Relaxed point defects in Hf3Ge (P42/n)

Each is one defect in a periodic cell, named by the atoms that it adds and removes. Nearby atoms may have rearranged, and its site needn't be the most stable one. Unless it was free, the lattice is the bulk crystal's, which may come from another functional.

One interstitial Be atom (BeGe16Hf48), relaxed in r2SCAN with the lattice free:
65
Lattice="-0.0182 -0.0776 -10.8847 -10.9206 0.0203 5.4242 0.0094 10.9305 -5.3648" pbc="T T T"
Ge -0.504 8.523 -13.744
Hf -3.024 9.637 -13.369
Hf -0.415 4.578 -12.232
Hf -4.273 7.821 -10.992
Hf -1.233 8.415 -10.975
Ge -2.282 5.878 -10.684
Ge -3.168 10.366 -10.605
Hf -7.263 6.938 -9.705
Hf -9.067 9.31 -9.575
Hf -0.748 0.268 -9.459
Hf -4.703 5.023 -9.487
Hf -5.812 10.14 -9.467
Hf -3.908 1.754 -9.393
Hf -1.546 3.53 -9.388
Hf -8.506 4.19 -8.341
Ge -4.963 7.693 -8.311
Ge -0.474 8.607 -8.305
Ge -5.946 3.134 -7.954
Hf -2.414 6.626 -7.997
Hf -3.018 9.677 -7.935
Hf -9.231 6.979 -7.344
Hf -5.063 0.707 -6.755
Hf -0.392 4.629 -6.778
Hf -6.218 5.779 -6.818
Hf -7.092 9.029 -6.826
Hf -10.14 10.464 -6.737
Hf -1.805 1.488 -6.626
Hf -3.646 3.837 -6.598
Ge -7.738 0.451 -5.607
Ge -8.657 4.894 -5.641
Hf -4.306 7.875 -5.56
Hf -1.213 8.464 -5.536
Be -9.629 8.187 -5.382
Hf -9.734 2.361 -5.281
Hf -6.648 2.975 -5.276
Ge -2.313 5.93 -5.244
Ge -3.164 10.394 -5.165
Hf -7.323 7.052 -4.218
Hf -10.59 6.127 -4.103
Hf -0.748 0.33 -4.008
Hf -1.557 3.575 -3.961
Hf -4.733 5.069 -4.035
Hf -5.787 10.208 -3.998
Hf -3.909 1.78 -3.947
Hf -8.89 9.619 -3.748
Hf -8.487 4.251 -2.903
Ge -4.954 7.729 -2.876
Hf -7.88 1.123 -2.848
Hf -2.428 6.635 -2.554
Ge -10.397 2.209 -2.521
Ge -5.969 3.144 -2.515
Hf -9.328 7.26 -1.514
Hf -6.192 5.809 -1.37
Hf -6.978 9.094 -1.367
Hf -5.078 0.721 -1.322
Hf -10.167 10.555 -1.282
Hf -1.821 1.536 -1.177
Hf -3.634 3.872 -1.185
Ge -7.719 0.501 -0.167
Ge -8.641 4.908 -0.23
Hf -9.729 2.385 0.167
Hf -6.621 3.028 0.173
Hf -10.602 6.15 1.255
Hf -7.85 1.257 2.622
Ge -10.419 2.272 2.925
